Relaxed structures: Fm-3m ThSe(100) on P63/mcm Hf5Al3N(10-10)

8 cells of ThSe(100) on 3 of Hf5Al3N(10-10), with [011] along [1-210]; the film is strained by +0.7% and −4.2% in the plane and +1.0% along its normal. The learned potential PET-MAD placed the film on the substrate, for up to three pairs of terminations. DFT then relaxed up to 6 Å on each side of the interface, with the rest of the substrate held and the rest of the film rigid, and the same atoms of each slab alone.

The interface (36 Al, 60 Hf, 12 N, 32 Se and 32 Th atoms), relaxed in r2SCAN+rVV10:
172
Lattice="0 8.0311 0 -16.8861 0 0 0 0 38.4" pbc="T T F"
Al -15.472 2.462 6.815
Al -9.843 2.462 6.815
Al -4.215 2.462 6.815
Al -12.662 5.57 6.816
Al -7.034 5.57 6.816
Al -1.405 5.57 6.816
Hf -14.07 0 7.394
Hf -11.257 0 7.394
Hf -8.442 0 7.394
Hf -5.628 0 7.394
Hf -2.813 0 7.394
Hf 0.001 0 7.394
Hf -12.663 3.095 8.2
Hf -7.034 3.095 8.2
Hf -1.406 3.095 8.2
Hf -15.476 4.934 8.201
Hf -9.848 4.934 8.201
Hf -4.219 4.934 8.201
Al -12.665 0.77 9.725
Al -7.036 0.77 9.725
Al -1.407 0.77 9.725
Hf -15.476 2.196 9.708
Hf -9.847 2.196 9.708
Hf -4.219 2.196 9.708
N -14.07 4.015 9.739
N -11.257 4.013 9.741
N -8.442 4.015 9.739
N -5.628 4.013 9.741
N -2.813 4.015 9.739
N 0.001 4.013 9.741
Hf -12.661 5.831 9.708
Hf -7.032 5.831 9.708
Hf -1.404 5.831 9.708
Al -15.478 7.258 9.725
Al -9.849 7.258 9.725
Al -4.221 7.258 9.725
Hf -12.662 3.109 11.313
Hf -7.033 3.109 11.313
Hf -1.404 3.109 11.313
Hf -15.477 4.923 11.312
Hf -9.849 4.923 11.312
Hf -4.22 4.923 11.312
Hf -14.072 0 12.044
Hf -11.257 0 12.044
Hf -8.443 0 12.044
Hf -5.629 0 12.044
Hf -2.814 0 12.044
Hf 0 0 12.044
Al -15.479 2.395 12.533
Al -9.85 2.395 12.533
Al -4.221 2.395 12.533
Al -12.665 5.636 12.533
Al -7.036 5.636 12.533
Al -1.407 5.636 12.533
Al -12.665 1.621 13.873
Al -7.036 1.621 13.873
Al -1.407 1.621 13.873
Al -15.479 6.41 13.873
Al -9.85 6.41 13.873
Al -4.221 6.41 13.873
Hf -14.072 4.016 14.362
Hf -11.257 4.016 14.362
Hf -8.443 4.016 14.362
Hf -5.629 4.016 14.362
Hf -2.814 4.016 14.362
Hf 0 4.016 14.362
Hf -15.482 0.935 15.099
Hf -9.847 0.932 15.1
Hf -4.222 0.907 15.1
Hf -12.665 7.124 15.099
Hf -7.039 7.095 15.1
Hf -1.404 7.098 15.102
Hf -12.662 1.835 16.648
N -14.066 0.025 16.666
N -11.26 0.019 16.668
N 0 0.003 16.665
Hf -7.031 1.781 16.657
Hf -1.413 1.788 16.656
Al -15.541 3.322 16.745
Al -9.789 3.313 16.745
Al -4.223 3.257 16.72
Al -7.09 4.708 16.749
Al -1.353 4.716 16.748
Al -12.665 4.779 16.716
Hf -9.856 6.243 16.66
Hf -4.221 6.197 16.654
Hf -15.474 6.25 16.665
N -8.443 8.027 16.664
N -5.623 8.006 16.667
N -2.818 8.01 16.67
Hf -4.218 0.923 18.204
Hf -15.449 0.98 18.202
Hf -9.879 0.969 18.207
Hf -12.661 7.113 18.204
Hf -7.007 7.055 18.205
Hf -1.438 7.062 18.21
Hf -11.245 4.047 19.102
Hf -5.645 3.978 19.122
Hf -2.803 3.985 19.116
Hf -14.089 4.058 19.105
Hf -8.448 3.999 19.346
Hf -0.001 4.026 19.347
Al -7.085 1.526 19.406
Al -1.338 1.545 19.41
Al -12.666 1.604 19.431
Al -4.23 6.428 19.449
Al -15.532 6.514 19.426
Al -9.784 6.486 19.421
Se -12.73 4.018 21.726
Se -4.284 3.952 21.743
Th -14.808 1.929 21.921
Th -10.636 1.968 22.013
Th -6.394 5.994 21.996
Th -2.158 5.962 22.047
Se -12.706 7.927 22.01
Se -4.263 7.997 21.987
Se -8.485 3.949 22.072
Se -0.037 3.945 22.074
Se -8.511 8.001 22.103
Se -0.069 7.989 22.11
Th -6.351 1.989 22.308
Th -2.199 2.005 22.289
Th -14.826 5.939 22.324
Th -10.611 5.921 22.301
Th -4.273 3.934 24.875
Th -12.715 3.955 24.852
Th -8.512 3.955 24.995
Th -0.066 3.965 24.997
Th -12.73 7.947 24.992
Th -0.051 7.941 25.011
Th -8.498 7.959 25.008
Th -4.286 7.988 24.985
Se -14.834 1.948 25.188
Se -10.62 1.936 25.223
Se -6.375 5.948 25.215
Se -2.193 5.96 25.238
Se -2.158 1.938 25.345
Se -6.398 1.953 25.354
Se -14.82 5.94 25.362
Se -10.621 5.956 25.353
Se -12.721 3.944 27.944
Se -8.499 3.944 27.944
Se -4.278 3.944 27.944
Se -0.056 3.944 27.944
Se -12.721 7.96 27.944
Se -8.499 7.96 27.944
Se -4.278 7.96 27.944
Se -0.056 7.96 27.944
Th -14.832 1.936 28.357
Th -10.611 1.936 28.357
Th -6.389 1.936 28.357
Th -2.168 1.936 28.357
Th -14.832 5.951 28.357
Th -10.611 5.951 28.357
Th -6.389 5.951 28.357
Th -2.168 5.951 28.357
Th -12.714 3.926 30.832
Th -8.493 3.926 30.832
Th -4.271 3.926 30.832
Th -0.05 3.926 30.832
Th -12.714 7.941 30.832
Th -8.493 7.941 30.832
Th -4.271 7.941 30.832
Th -0.05 7.941 30.832
Se -14.825 1.921 31.488
Se -10.603 1.921 31.488
Se -6.382 1.921 31.488
Se -2.16 1.921 31.488
Se -14.825 5.936 31.488
Se -10.603 5.936 31.488
Se -6.382 5.936 31.488
Se -2.16 5.936 31.488

The strained slab of Fm-3m ThSe(100) alone (32 Se and 32 Th atoms), relaxed in r2SCAN+rVV10:
64
Lattice="0 8.0311 0 -16.8861 0 0 0 0 23.04" pbc="T T F"
Se -12.708 0.029 6.686
Se -8.486 0.029 6.686
Se -4.265 0.029 6.686
Se -0.043 0.029 6.687
Se -12.708 4.045 6.686
Se -8.487 4.045 6.686
Se -4.265 4.045 6.686
Se -0.043 4.045 6.687
Th -14.819 2.037 7.371
Th -10.597 2.037 7.371
Th -6.376 2.037 7.371
Th -2.154 2.037 7.371
Th -14.819 6.052 7.371
Th -10.598 6.052 7.371
Th -6.376 6.052 7.371
Th -2.155 6.052 7.371
Th -12.706 0.03 9.854
Th -8.484 0.029 9.854
Th -4.263 0.03 9.854
Th -0.041 0.029 9.854
Th -12.706 4.045 9.854
Th -8.484 4.045 9.854
Th -4.263 4.045 9.854
Th -0.041 4.045 9.854
Se -14.817 2.038 10.311
Se -10.595 2.038 10.31
Se -6.374 2.038 10.31
Se -2.152 2.038 10.311
Se -14.816 6.053 10.311
Se -10.595 6.053 10.31
Se -6.373 6.053 10.31
Se -2.152 6.053 10.31
Se -12.705 0.032 12.883
Se -8.483 0.032 12.883
Se -4.262 0.032 12.883
Se -0.04 0.032 12.883
Se -12.705 4.047 12.883
Se -8.483 4.047 12.883
Se -4.262 4.047 12.883
Se -0.04 4.047 12.883
Th -14.816 2.039 13.295
Th -10.595 2.039 13.295
Th -6.373 2.039 13.295
Th -2.152 2.039 13.295
Th -14.816 6.054 13.295
Th -10.595 6.054 13.295
Th -6.373 6.054 13.295
Th -2.152 6.054 13.295
Th -12.698 0.013 15.771
Th -8.477 0.013 15.771
Th -4.255 0.013 15.771
Th -0.034 0.013 15.771
Th -12.698 4.029 15.771
Th -8.477 4.029 15.771
Th -4.255 4.029 15.771
Th -0.034 4.029 15.771
Se -14.809 2.024 16.427
Se -10.587 2.024 16.427
Se -6.366 2.024 16.427
Se -2.144 2.024 16.427
Se -14.809 6.039 16.427
Se -10.587 6.039 16.427
Se -6.366 6.039 16.427
Se -2.144 6.039 16.427
